Relaxed structures from a DFT study of the etch step *AlI2 + *I → AlI3(g) (the Al is an adatom, and takes I from the terrace) on Al(111) with 3.6 I per nm² on its terrace

They can include metastable forms and reference structures, such as a clean host or a free molecule. Learned potentials proposed many of the starting structures, and made any amorphous part.

A slab (Al65I6), relaxed in r2SCAN+rVV10 with the first 32 atoms held:
71
Lattice="11.281 0 0 -5.6405 9.7696 0 0 0 25" pbc="T T F"
Al 0 1.628 6
Al 2.82 1.628 6
Al 5.641 1.628 6
Al 8.461 1.628 6
Al -1.41 4.071 6
Al 1.41 4.071 6
Al 4.23 4.071 6
Al 7.051 4.071 6
Al -2.82 6.513 6
Al 0 6.513 6
Al 2.82 6.513 6
Al 5.641 6.513 6
Al -4.23 8.956 6
Al -1.41 8.956 6
Al 1.41 8.956 6
Al 4.23 8.956 6
Al 1.41 0.814 8.303
Al 4.23 0.814 8.303
Al 7.051 0.814 8.303
Al 9.871 0.814 8.303
Al 0 3.257 8.303
Al 2.82 3.257 8.303
Al 5.64 3.257 8.303
Al 8.461 3.257 8.303
Al -1.41 5.699 8.303
Al 1.41 5.699 8.303
Al 4.23 5.699 8.303
Al 7.051 5.699 8.303
Al -2.82 8.141 8.303
Al 0 8.141 8.303
Al 2.82 8.141 8.303
Al 5.641 8.141 8.303
Al 0.016 0.015 10.584
Al 8.436 0.011 10.579
Al -1.391 2.425 10.563
Al 1.392 2.413 10.56
Al 7.049 2.439 10.581
Al 4.231 2.455 10.555
Al 0.007 4.886 10.551
Al 2.837 4.891 10.629
Al 5.636 4.869 10.574
Al 8.437 4.884 10.619
Al -4.206 7.329 10.561
Al -1.408 7.33 10.575
Al 1.416 7.331 10.593
Al 4.231 7.336 10.567
Al -2.803 9.734 10.63
Al 0.004 9.763 10.596
Al 2.815 1.625 12.818
Al -1.394 4.04 12.811
Al 1.378 4.025 12.806
Al 5.643 6.535 12.804
Al 4.249 8.989 12.826
Al 5.603 1.649 12.865
Al 8.475 1.632 12.866
Al -2.811 6.461 12.906
Al -0.018 6.507 12.878
Al 2.863 6.6 12.913
Al 1.397 8.934 12.939
Al 7.03 4.05 12.954
Al 4.222 4.084 13.044
Al -4.214 8.94 12.961
Al -1.399 8.935 12.986
Al 0.004 1.599 13.114
Al 1.944 5.32 15.029
I 7.091 0.739 15.367
I 7.851 5.087 15.429
I -2.623 9.167 15.473
I -0.134 2.073 15.709
I 3.956 3.944 15.992
I 0.495 6.404 16.759

A slab (Al65I6), relaxed in r2SCAN+rVV10 with the first 32 atoms held:
71
Lattice="11.281 0 0 -5.6405 9.7696 0 0 0 25" pbc="T T F"
Al 0 1.628 6
Al 2.82 1.628 6
Al 5.641 1.628 6
Al 8.461 1.628 6
Al -1.41 4.071 6
Al 1.41 4.071 6
Al 4.23 4.071 6
Al 7.051 4.071 6
Al -2.82 6.513 6
Al 0 6.513 6
Al 2.82 6.513 6
Al 5.641 6.513 6
Al -4.23 8.956 6
Al -1.41 8.956 6
Al 1.41 8.956 6
Al 4.23 8.956 6
Al 1.41 0.814 8.303
Al 4.23 0.814 8.303
Al 7.051 0.814 8.303
Al 9.871 0.814 8.303
Al 0 3.257 8.303
Al 2.82 3.257 8.303
Al 5.64 3.257 8.303
Al 8.461 3.257 8.303
Al -1.41 5.699 8.303
Al 1.41 5.699 8.303
Al 4.23 5.699 8.303
Al 7.051 5.699 8.303
Al -2.82 8.141 8.303
Al 0 8.141 8.303
Al 2.82 8.141 8.303
Al 5.641 8.141 8.303
Al -2.822 4.894 10.548
Al 2.814 4.874 10.543
Al 2.816 0.012 10.56
Al 5.655 0.008 10.567
Al 8.458 0.008 10.579
Al 11.267 0.003 10.56
Al 1.396 2.441 10.579
Al 7.046 2.439 10.59
Al 9.863 2.409 10.636
Al 4.257 2.453 10.591
Al 0.01 4.864 10.552
Al 5.64 4.882 10.577
Al -1.437 7.331 10.566
Al 4.259 7.326 10.606
Al 7.039 7.311 10.587
Al 1.41 7.352 10.558
Al 2.813 1.633 12.849
Al -1.4 4.086 12.816
Al -0.002 6.518 12.771
Al 2.803 6.489 12.787
Al -4.215 8.981 12.82
Al -1.41 8.979 12.834
Al 5.648 1.617 12.935
Al 4.207 4.075 12.872
Al 7.082 4.093 12.865
Al 4.226 8.911 12.875
Al -0.003 1.606 12.973
Al 8.453 1.622 12.964
Al 1.407 4.046 12.977
Al -2.828 6.53 12.958
Al 5.648 6.481 12.973
Al 1.422 8.962 12.998
Al 0.057 6.485 15.308
I 5.605 3.135 15.404
I 9.741 1.815 15.474
I 5.085 7.497 15.465
I 1.555 4.508 16.068
I -2.392 6.277 16.106
I 1.08 8.75 16.066

A slab (Al65I6), relaxed in r2SCAN+rVV10 with the first 32 atoms held:
71
Lattice="11.281 0 0 -5.6405 9.7696 0 0 0 25" pbc="T T F"
Al 0 1.628 6
Al 2.82 1.628 6
Al 5.641 1.628 6
Al 8.461 1.628 6
Al -1.41 4.071 6
Al 1.41 4.071 6
Al 4.23 4.071 6
Al 7.051 4.071 6
Al -2.82 6.513 6
Al 0 6.513 6
Al 2.82 6.513 6
Al 5.641 6.513 6
Al -4.23 8.956 6
Al -1.41 8.956 6
Al 1.41 8.956 6
Al 4.23 8.956 6
Al 1.41 0.814 8.303
Al 4.23 0.814 8.303
Al 7.051 0.814 8.303
Al 9.871 0.814 8.303
Al 0 3.257 8.303
Al 2.82 3.257 8.303
Al 5.64 3.257 8.303
Al 8.461 3.257 8.303
Al -1.41 5.699 8.303
Al 1.41 5.699 8.303
Al 4.23 5.699 8.303
Al 7.051 5.699 8.303
Al -2.82 8.141 8.303
Al 0 8.141 8.303
Al 2.82 8.141 8.303
Al 5.641 8.141 8.303
Al -0.02 4.87 10.547
Al 2.826 0 10.577
Al 8.425 0.006 10.58
Al 11.269 0.014 10.558
Al 1.393 2.435 10.579
Al 4.224 2.436 10.574
Al 7.047 2.444 10.577
Al -1.401 2.452 10.612
Al 2.829 4.889 10.599
Al 5.685 4.874 10.597
Al 8.457 4.873 10.592
Al -4.219 7.323 10.552
Al -1.438 7.346 10.626
Al 1.419 7.323 10.555
Al 4.217 7.305 10.565
Al -0.005 9.758 10.604
Al 8.443 1.63 12.848
Al 1.394 4.078 12.809
Al 4.31 4.085 12.816
Al 0.019 6.504 12.806
Al -4.282 8.988 12.809
Al 4.212 8.958 12.827
Al 2.788 1.617 12.897
Al 5.597 1.632 12.889
Al -2.799 6.532 12.941
Al 5.675 6.544 12.852
Al 1.406 8.907 12.924
Al -0.028 1.632 12.985
Al -1.42 4.086 12.976
Al 2.849 6.512 13.026
Al -1.422 8.975 12.956
Al 7.082 4.07 13.064
Al 2.956 3.922 15.03
I 7.013 0.527 15.377
I -2.112 7.874 15.437
I -0.719 2.98 15.493
I 6.624 4.636 15.648
I 2.593 6.338 15.985
I 3.181 2.128 16.764

A slab (Al65I6), relaxed in r2SCAN+rVV10 with the first 32 atoms held:
71
Lattice="11.281 0 0 -5.6405 9.7696 0 0 0 22.5" pbc="T T F"
Al 0 1.628 6
Al 2.82 1.628 6
Al 5.641 1.628 6
Al 8.461 1.628 6
Al -1.41 4.071 6
Al 1.41 4.071 6
Al 4.23 4.071 6
Al 7.051 4.071 6
Al -2.82 6.513 6
Al 0 6.513 6
Al 2.82 6.513 6
Al 5.641 6.513 6
Al -4.23 8.956 6
Al -1.41 8.956 6
Al 1.41 8.956 6
Al 4.23 8.956 6
Al 1.41 0.814 8.303
Al 4.23 0.814 8.303
Al 7.051 0.814 8.303
Al 9.871 0.814 8.303
Al 0 3.257 8.303
Al 2.82 3.257 8.303
Al 5.64 3.257 8.303
Al 8.461 3.257 8.303
Al -1.41 5.699 8.303
Al 1.41 5.699 8.303
Al 4.23 5.699 8.303
Al 7.051 5.699 8.303
Al -2.82 8.141 8.303
Al 0 8.141 8.303
Al 2.82 8.141 8.303
Al 5.641 8.141 8.303
Al 0.009 4.886 10.549
Al 0.017 0.015 10.584
Al 8.436 0.009 10.58
Al -1.39 2.424 10.558
Al 1.394 2.413 10.559
Al 7.049 2.439 10.579
Al 4.231 2.454 10.551
Al 2.838 4.893 10.628
Al 5.639 4.87 10.571
Al 8.436 4.885 10.617
Al -4.207 7.327 10.558
Al -1.408 7.33 10.573
Al 1.418 7.332 10.594
Al 4.231 7.338 10.568
Al -2.801 9.731 10.631
Al 0.004 9.764 10.597
Al 2.818 1.624 12.817
Al -1.39 4.042 12.806
Al 1.378 4.024 12.808
Al 5.642 6.536 12.802
Al 4.248 8.991 12.826
Al 5.606 1.649 12.865
Al 8.477 1.636 12.861
Al 7.028 4.054 12.947
Al -2.812 6.464 12.903
Al -0.017 6.51 12.879
Al 2.864 6.601 12.917
Al 1.398 8.936 12.944
Al 4.223 4.087 13.037
Al -4.213 8.938 12.963
Al -1.399 8.934 12.983
Al 0.005 1.603 13.109
Al 1.952 5.316 15.03
I 7.065 0.748 15.365
I 7.86 5.068 15.423
I -2.63 9.156 15.47
I -0.135 2.049 15.709
I 3.953 3.928 15.998
I 0.489 6.391 16.755

A slab (Al64I3), relaxed in r2SCAN+rVV10 with the first 32 atoms held:
67
Lattice="11.281 0 0 -5.6405 9.7696 0 0 0 22.5" pbc="T T F"
Al 0 1.628 6
Al 2.82 1.628 6
Al 5.641 1.628 6
Al 8.461 1.628 6
Al -1.41 4.071 6
Al 1.41 4.071 6
Al 4.23 4.071 6
Al 7.051 4.071 6
Al -2.82 6.513 6
Al 0 6.513 6
Al 2.82 6.513 6
Al 5.641 6.513 6
Al -4.23 8.956 6
Al -1.41 8.956 6
Al 1.41 8.956 6
Al 4.23 8.956 6
Al 1.41 0.814 8.303
Al 4.23 0.814 8.303
Al 7.051 0.814 8.303
Al 9.871 0.814 8.303
Al 0 3.257 8.303
Al 2.82 3.257 8.303
Al 5.64 3.257 8.303
Al 8.461 3.257 8.303
Al -1.41 5.699 8.303
Al 1.41 5.699 8.303
Al 4.23 5.699 8.303
Al 7.051 5.699 8.303
Al -2.82 8.141 8.303
Al 0 8.141 8.303
Al 2.82 8.141 8.303
Al 5.641 8.141 8.303
Al 4.225 2.446 10.54
Al 8.432 0.012 10.633
Al 1.409 2.444 10.559
Al 7.065 2.447 10.586
Al 9.859 2.432 10.573
Al 0 4.887 10.58
Al 2.821 4.893 10.569
Al 5.67 4.873 10.607
Al 8.445 4.862 10.579
Al -4.224 7.337 10.554
Al -1.404 7.344 10.571
Al 1.41 7.347 10.579
Al 4.237 7.331 10.565
Al -2.817 9.744 10.63
Al -5.628 9.761 10.567
Al 0.009 9.758 10.58
Al 2.798 1.667 12.833
Al 5.581 1.655 12.805
Al 4.205 4.087 12.85
Al -2.804 6.481 12.787
Al 0.005 1.618 12.874
Al -1.402 4.046 12.873
Al 1.4 4.082 12.872
Al 0.003 6.517 12.885
Al 2.828 6.521 12.879
Al 5.65 6.519 12.865
Al 4.264 8.94 12.851
Al 8.475 1.626 12.962
Al 1.405 8.928 13.006
Al -4.227 8.954 12.986
Al -1.398 8.964 12.975
Al 7.045 4.045 13.075
I 7.514 0.369 15.485
I -2.775 8.898 15.483
I 6.775 4.667 15.647

A slab (Al64I3), relaxed in r2SCAN+rVV10 with the first 32 atoms held:
67
Lattice="11.281 0 0 -5.6405 9.7696 0 0 0 22.5" pbc="T T F"
Al 0 1.628 6
Al 2.82 1.628 6
Al 5.641 1.628 6
Al 8.461 1.628 6
Al -1.41 4.071 6
Al 1.41 4.071 6
Al 4.23 4.071 6
Al 7.051 4.071 6
Al -2.82 6.513 6
Al 0 6.513 6
Al 2.82 6.513 6
Al 5.641 6.513 6
Al -4.23 8.956 6
Al -1.41 8.956 6
Al 1.41 8.956 6
Al 4.23 8.956 6
Al 1.41 0.814 8.303
Al 4.23 0.814 8.303
Al 7.051 0.814 8.303
Al 9.871 0.814 8.303
Al 0 3.257 8.303
Al 2.82 3.257 8.303
Al 5.64 3.257 8.303
Al 8.461 3.257 8.303
Al -1.41 5.699 8.303
Al 1.41 5.699 8.303
Al 4.23 5.699 8.303
Al 7.051 5.699 8.303
Al -2.82 8.141 8.303
Al 0 8.141 8.303
Al 2.82 8.141 8.303
Al 5.641 8.141 8.303
Al 5.641 4.885 10.542
Al 5.649 0.017 10.561
Al 8.461 0.016 10.577
Al 4.244 2.433 10.566
Al 7.058 2.412 10.625
Al 9.862 2.435 10.583
Al 1.408 2.453 10.583
Al -2.819 4.902 10.566
Al 0.014 4.877 10.579
Al 2.789 4.892 10.624
Al -4.207 7.35 10.625
Al -1.428 7.326 10.561
Al 1.42 7.312 10.561
Al 4.215 7.32 10.567
Al -5.63 9.766 10.584
Al -2.834 9.762 10.577
Al 4.259 4.048 12.831
Al 7.055 4.109 12.833
Al -0.049 6.527 12.817
Al 5.606 6.499 12.833
Al 1.423 8.907 12.817
Al -1.374 8.991 12.816
Al -0.001 1.627 12.908
Al 2.831 1.631 12.883
Al -1.42 4.078 12.883
Al 4.227 8.943 12.885
Al 5.647 1.637 12.984
Al 8.48 1.631 12.979
Al 1.402 4.051 12.982
Al -2.831 6.515 12.984
Al 2.823 6.501 12.981
Al -4.243 8.97 12.982
I 7.033 1.51 15.496
I 1.978 5.352 15.496
I -3.381 7.807 15.497

A slab (Al64I3), relaxed in r2SCAN+rVV10 with the first 32 atoms held:
67
Lattice="11.281 0 0 -5.6405 9.7696 0 0 0 22.5" pbc="T T F"
Al 0 1.628 6
Al 2.82 1.628 6
Al 5.641 1.628 6
Al 8.461 1.628 6
Al -1.41 4.071 6
Al 1.41 4.071 6
Al 4.23 4.071 6
Al 7.051 4.071 6
Al -2.82 6.513 6
Al 0 6.513 6
Al 2.82 6.513 6
Al 5.641 6.513 6
Al -4.23 8.956 6
Al -1.41 8.956 6
Al 1.41 8.956 6
Al 4.23 8.956 6
Al 1.41 0.814 8.303
Al 4.23 0.814 8.303
Al 7.051 0.814 8.303
Al 9.871 0.814 8.303
Al 0 3.257 8.303
Al 2.82 3.257 8.303
Al 5.64 3.257 8.303
Al 8.461 3.257 8.303
Al -1.41 5.699 8.303
Al 1.41 5.699 8.303
Al 4.23 5.699 8.303
Al 7.051 5.699 8.303
Al -2.82 8.141 8.303
Al 0 8.141 8.303
Al 2.82 8.141 8.303
Al 5.641 8.141 8.303
Al 5.631 0.005 10.578
Al 11.248 0.009 10.605
Al 1.399 2.428 10.565
Al 7.034 2.435 10.559
Al 9.879 2.426 10.576
Al 4.256 2.451 10.632
Al -2.814 4.897 10.565
Al 0.006 4.881 10.568
Al 2.841 4.87 10.573
Al 5.63 4.869 10.58
Al -4.212 7.315 10.565
Al -1.424 7.335 10.623
Al 1.414 7.322 10.57
Al 4.232 7.333 10.584
Al -2.808 9.755 10.553
Al 2.833 9.765 10.581
Al 2.788 1.593 12.834
Al 8.412 1.657 12.82
Al 7.088 4.108 12.827
Al 0.04 6.493 12.841
Al -4.247 8.948 12.784
Al 1.422 4.048 12.88
Al -1.392 4.076 12.868
Al 2.837 6.504 12.896
Al 5.65 6.515 12.875
Al 1.406 8.955 12.881
Al -0.008 1.641 12.974
Al 5.625 1.612 12.994
Al 4.22 4.074 12.987
Al -2.799 6.504 12.984
Al 4.213 8.939 12.982
Al -1.398 8.961 12.977
I 10.389 0.518 15.484
I 5.068 2.912 15.504
I -2.264 7.837 15.493

A slab (Al64I3), relaxed in r2SCAN+rVV10 with the first 32 atoms held:
67
Lattice="11.281 0 0 -5.6405 9.7696 0 0 0 22.5" pbc="T T F"
Al 0 1.628 6
Al 2.82 1.628 6
Al 5.641 1.628 6
Al 8.461 1.628 6
Al -1.41 4.071 6
Al 1.41 4.071 6
Al 4.23 4.071 6
Al 7.051 4.071 6
Al -2.82 6.513 6
Al 0 6.513 6
Al 2.82 6.513 6
Al 5.641 6.513 6
Al -4.23 8.956 6
Al -1.41 8.956 6
Al 1.41 8.956 6
Al 4.23 8.956 6
Al 1.41 0.814 8.303
Al 4.23 0.814 8.303
Al 7.051 0.814 8.303
Al 9.871 0.814 8.303
Al 0 3.257 8.303
Al 2.82 3.257 8.303
Al 5.64 3.257 8.303
Al 8.461 3.257 8.303
Al -1.41 5.699 8.303
Al 1.41 5.699 8.303
Al 4.23 5.699 8.303
Al 7.051 5.699 8.303
Al -2.82 8.141 8.303
Al 0 8.141 8.303
Al 2.82 8.141 8.303
Al 5.641 8.141 8.303
Al 0.001 0.017 10.585
Al 2.825 0.01 10.577
Al 8.448 -0.001 10.586
Al -1.404 2.434 10.581
Al 1.401 2.41 10.621
Al 4.216 2.44 10.554
Al 7.047 2.461 10.567
Al -0.003 4.884 10.555
Al 2.815 4.889 10.554
Al 5.663 4.906 10.625
Al 8.442 4.879 10.575
Al -1.407 7.35 10.56
Al 4.24 7.329 10.585
Al 7.039 7.319 10.565
Al 1.404 7.357 10.568
Al -0.001 9.75 10.632
Al 5.626 1.671 12.845
Al 1.401 4.085 12.833
Al 4.188 4.068 12.831
Al -2.772 6.522 12.815
Al 0.011 6.482 12.812
Al -4.224 8.903 12.834
Al 8.453 1.634 12.897
Al -1.408 4.06 12.874
Al 2.818 6.519 12.871
Al 4.23 8.951 12.899
Al -0.016 1.626 12.986
Al 2.83 1.63 12.974
Al 7.057 4.064 12.982
Al 5.622 6.509 12.986
Al -1.416 8.971 12.975
Al 1.422 8.968 12.988
I 1.431 1.413 15.494
I 6.493 5.34 15.498
I -0.017 8.765 15.494

A slab (Al64I3), relaxed in r2SCAN+rVV10 with the first 32 atoms held:
67
Lattice="11.281 0 0 -5.6405 9.7696 0 0 0 22.5" pbc="T T F"
Al 0 1.628 6
Al 2.82 1.628 6
Al 5.641 1.628 6
Al 8.461 1.628 6
Al -1.41 4.071 6
Al 1.41 4.071 6
Al 4.23 4.071 6
Al 7.051 4.071 6
Al -2.82 6.513 6
Al 0 6.513 6
Al 2.82 6.513 6
Al 5.641 6.513 6
Al -4.23 8.956 6
Al -1.41 8.956 6
Al 1.41 8.956 6
Al 4.23 8.956 6
Al 1.41 0.814 8.303
Al 4.23 0.814 8.303
Al 7.051 0.814 8.303
Al 9.871 0.814 8.303
Al 0 3.257 8.303
Al 2.82 3.257 8.303
Al 5.64 3.257 8.303
Al 8.461 3.257 8.303
Al -1.41 5.699 8.303
Al 1.41 5.699 8.303
Al 4.23 5.699 8.303
Al 7.051 5.699 8.303
Al -2.82 8.141 8.303
Al 0 8.141 8.303
Al 2.82 8.141 8.303
Al 5.641 8.141 8.303
Al 2.821 -0.001 10.566
Al 5.664 0.019 10.621
Al 7.045 2.435 10.568
Al -1.391 2.457 10.559
Al 1.412 2.461 10.577
Al 4.241 2.454 10.578
Al -2.807 4.873 10.568
Al 0.007 4.86 10.625
Al 2.825 4.874 10.572
Al 5.614 4.897 10.635
Al -1.413 7.33 10.553
Al 1.406 7.342 10.554
Al 4.24 7.311 10.581
Al 7.032 7.313 10.57
Al 2.805 9.761 10.578
Al 5.641 9.76 10.571
Al 0.022 1.58 12.823
Al 8.52 1.644 12.818
Al 7.087 4.046 12.848
Al 2.763 6.541 12.828
Al -0.023 6.558 12.836
Al -1.447 8.953 12.83
Al 2.828 1.629 12.879
Al -2.827 6.499 12.873
Al -4.239 8.931 12.885
Al 4.224 8.939 12.87
Al 5.639 1.643 12.977
Al -1.4 4.087 12.972
Al 1.43 4.082 12.967
Al 4.229 4.052 12.994
Al 5.647 6.513 12.985
Al 1.402 8.964 12.985
I 6.539 0.506 15.495
I 0.039 3.848 15.481
I 4.73 5.401 15.498

A slab (Al64I3), relaxed in r2SCAN+rVV10 with the first 32 atoms held:
67
Lattice="11.281 0 0 -5.6405 9.7696 0 0 0 22.5" pbc="T T F"
Al 0 1.628 6
Al 2.82 1.628 6
Al 5.641 1.628 6
Al 8.461 1.628 6
Al -1.41 4.071 6
Al 1.41 4.071 6
Al 4.23 4.071 6
Al 7.051 4.071 6
Al -2.82 6.513 6
Al 0 6.513 6
Al 2.82 6.513 6
Al 5.641 6.513 6
Al -4.23 8.956 6
Al -1.41 8.956 6
Al 1.41 8.956 6
Al 4.23 8.956 6
Al 1.41 0.814 8.303
Al 4.23 0.814 8.303
Al 7.051 0.814 8.303
Al 9.871 0.814 8.303
Al 0 3.257 8.303
Al 2.82 3.257 8.303
Al 5.64 3.257 8.303
Al 8.461 3.257 8.303
Al -1.41 5.699 8.303
Al 1.41 5.699 8.303
Al 4.23 5.699 8.303
Al 7.051 5.699 8.303
Al -2.82 8.141 8.303
Al 0 8.141 8.303
Al 2.82 8.141 8.303
Al 5.641 8.141 8.303
Al 0.009 0.013 10.571
Al -1.389 2.435 10.566
Al 4.251 2.438 10.561
Al 1.391 2.456 10.626
Al 7.036 2.458 10.614
Al 0.013 4.874 10.563
Al 2.806 4.88 10.562
Al 5.654 4.876 10.574
Al 8.451 4.881 10.564
Al -4.227 7.327 10.582
Al -1.394 7.339 10.586
Al 1.401 7.338 10.587
Al 4.234 7.326 10.582
Al -2.801 9.764 10.567
Al 0.008 9.753 10.61
Al 2.82 9.765 10.573
Al 2.859 1.615 12.836
Al 8.489 1.618 12.848
Al -1.456 4.08 12.822
Al 4.187 4.094 12.825
Al 5.653 1.634 12.926
Al -2.833 6.517 12.874
Al -0.003 6.471 12.857
Al 2.812 6.516 12.877
Al 5.637 6.517 12.869
Al -4.219 8.959 12.886
Al 4.242 8.955 12.894
Al 0.013 1.609 12.977
Al 1.413 4.073 12.985
Al 7.048 4.093 12.975
Al -1.422 8.956 12.966
Al 1.442 8.968 12.956
I 0.563 2.963 15.499
I 6.065 3.072 15.461
I -0.024 8.416 15.459

A slab (Al65I6), relaxed in r2SCAN+rVV10 with the first 32 atoms held:
71
Lattice="11.281 0 0 -5.6405 9.7696 0 0 0 22.5" pbc="T T F"
Al 0 1.628 6
Al 2.82 1.628 6
Al 5.641 1.628 6
Al 8.461 1.628 6
Al -1.41 4.071 6
Al 1.41 4.071 6
Al 4.23 4.071 6
Al 7.051 4.071 6
Al -2.82 6.513 6
Al 0 6.513 6
Al 2.82 6.513 6
Al 5.641 6.513 6
Al -4.23 8.956 6
Al -1.41 8.956 6
Al 1.41 8.956 6
Al 4.23 8.956 6
Al 1.41 0.814 8.303
Al 4.23 0.814 8.303
Al 7.051 0.814 8.303
Al 9.871 0.814 8.303
Al 0 3.257 8.303
Al 2.82 3.257 8.303
Al 5.64 3.257 8.303
Al 8.461 3.257 8.303
Al -1.41 5.699 8.303
Al 1.41 5.699 8.303
Al 4.23 5.699 8.303
Al 7.051 5.699 8.303
Al -2.82 8.141 8.303
Al 0 8.141 8.303
Al 2.82 8.141 8.303
Al 5.641 8.141 8.303
Al 0.005 0.01 10.563
Al 5.624 0.015 10.625
Al 8.466 0.024 10.553
Al 1.394 2.441 10.554
Al 4.248 2.427 10.554
Al 7.059 2.436 10.58
Al 9.865 2.434 10.619
Al -2.811 4.877 10.559
Al -0.025 4.904 10.605
Al 2.824 4.898 10.555
Al 5.666 4.864 10.577
Al -1.391 7.336 10.572
Al 1.411 7.314 10.559
Al 4.214 7.316 10.559
Al -4.224 7.353 10.565
Al -2.814 9.76 10.575
Al 2.78 1.642 12.809
Al 4.226 4.041 12.82
Al 1.41 4.068 12.821
Al -2.838 6.549 12.797
Al 5.634 6.505 12.776
Al 1.433 8.943 12.807
Al 4.231 8.938 12.784
Al -0.011 1.652 12.942
Al -1.419 4.1 12.911
Al 5.644 1.618 12.97
Al 8.438 1.632 12.976
Al 7.058 4.061 12.972
Al 0.02 6.539 12.955
Al 2.81 6.492 12.988
Al -4.238 8.985 12.98
Al -1.408 8.962 12.954
Al 5.568 6.475 15.313
I -0.84 5.602 15.441
I 5.022 0.38 15.48
I 9.591 1.366 15.475
I 3.069 6.673 16.021
I 6.55 4.225 16.116
I -4.273 8.455 16.127

A slab (Al65I6), relaxed in r2SCAN+rVV10 with the first 32 atoms held:
71
Lattice="11.281 0 0 -5.6405 9.7696 0 0 0 22.5" pbc="T T F"
Al 0 1.628 6
Al 2.82 1.628 6
Al 5.641 1.628 6
Al 8.461 1.628 6
Al -1.41 4.071 6
Al 1.41 4.071 6
Al 4.23 4.071 6
Al 7.051 4.071 6
Al -2.82 6.513 6
Al 0 6.513 6
Al 2.82 6.513 6
Al 5.641 6.513 6
Al -4.23 8.956 6
Al -1.41 8.956 6
Al 1.41 8.956 6
Al 4.23 8.956 6
Al 1.41 0.814 8.303
Al 4.23 0.814 8.303
Al 7.051 0.814 8.303
Al 9.871 0.814 8.303
Al 0 3.257 8.303
Al 2.82 3.257 8.303
Al 5.64 3.257 8.303
Al 8.461 3.257 8.303
Al -1.41 5.699 8.303
Al 1.41 5.699 8.303
Al 4.23 5.699 8.303
Al 7.051 5.699 8.303
Al -2.82 8.141 8.303
Al 0 8.141 8.303
Al 2.82 8.141 8.303
Al 5.641 8.141 8.303
Al 5.649 0.002 10.547
Al 1.391 2.423 10.576
Al 9.86 2.437 10.563
Al 4.227 2.457 10.557
Al 7.078 2.457 10.606
Al -0.008 4.91 10.566
Al 2.839 4.874 10.564
Al 5.64 4.87 10.558
Al 8.445 4.889 10.573
Al -4.21 7.34 10.619
Al -1.417 7.314 10.577
Al 1.4 7.324 10.553
Al 4.226 7.357 10.563
Al -2.84 9.752 10.559
Al 2.84 9.767 10.599
Al 5.627 9.757 10.59
Al 2.826 1.603 12.827
Al 5.635 1.632 12.82
Al -1.387 4.104 12.809
Al 1.422 4.065 12.782
Al 2.819 6.514 12.792
Al 5.627 6.504 12.8
Al -1.372 8.971 12.801
Al -0.008 1.619 12.929
Al 8.468 1.641 12.926
Al 7.037 4.092 12.943
Al 1.411 8.981 12.854
Al 4.246 4.06 13.002
Al -2.814 6.515 12.952
Al 0.013 6.543 13.008
Al -4.235 8.948 12.966
Al 4.241 8.957 13.048
Al 1.571 4.047 15.32
I 8.003 3.147 15.422
I -3.502 7.742 15.464
I 3.493 8.663 15.594
I 4.083 4.267 15.992
I 0.168 6.108 16.057
I 0.621 1.858 16.235

A slab (Al65I6), relaxed in r2SCAN+rVV10 with the first 32 atoms held:
71
Lattice="11.281 0 0 -5.6405 9.7696 0 0 0 22.5" pbc="T T F"
Al 0 1.628 6
Al 2.82 1.628 6
Al 5.641 1.628 6
Al 8.461 1.628 6
Al -1.41 4.071 6
Al 1.41 4.071 6
Al 4.23 4.071 6
Al 7.051 4.071 6
Al -2.82 6.513 6
Al 0 6.513 6
Al 2.82 6.513 6
Al 5.641 6.513 6
Al -4.23 8.956 6
Al -1.41 8.956 6
Al 1.41 8.956 6
Al 4.23 8.956 6
Al 1.41 0.814 8.303
Al 4.23 0.814 8.303
Al 7.051 0.814 8.303
Al 9.871 0.814 8.303
Al 0 3.257 8.303
Al 2.82 3.257 8.303
Al 5.64 3.257 8.303
Al 8.461 3.257 8.303
Al -1.41 5.699 8.303
Al 1.41 5.699 8.303
Al 4.23 5.699 8.303
Al 7.051 5.699 8.303
Al -2.82 8.141 8.303
Al 0 8.141 8.303
Al 2.82 8.141 8.303
Al 5.641 8.141 8.303
Al -1.41 2.443 10.545
Al 4.23 2.429 10.543
Al -4.219 7.334 10.544
Al 1.398 7.334 10.543
Al 2.791 0.016 10.588
Al 5.67 0.017 10.588
Al 1.421 2.446 10.572
Al 7.04 2.445 10.572
Al 0.009 4.893 10.572
Al 2.812 4.88 10.592
Al 5.648 4.88 10.59
Al 8.452 4.893 10.572
Al -1.411 7.293 10.588
Al 4.23 7.335 10.589
Al 2.816 9.759 10.572
Al 5.644 9.758 10.572
Al -1.412 8.954 12.746
Al -0.022 1.641 12.811
Al 8.484 1.642 12.814
Al -1.41 4.047 12.81
Al 4.232 4.017 12.818
Al 2.775 6.54 12.819
Al 5.685 6.539 12.819
Al 2.824 1.624 12.948
Al 5.634 1.623 12.947
Al -2.821 6.516 12.949
Al -0.001 6.518 12.949
Al 1.403 8.953 12.949
Al 1.41 4.07 12.969
Al 7.051 4.068 12.962
Al -4.227 8.953 12.95
Al 4.23 8.956 12.954
Al 4.229 5.696 15.126
I 2.069 0.422 15.436
I 6.394 0.428 15.434
I -1.411 6.465 15.437
I 2.12 4.471 16.05
I 6.335 4.478 16.06
I 4.229 8.118 16.074
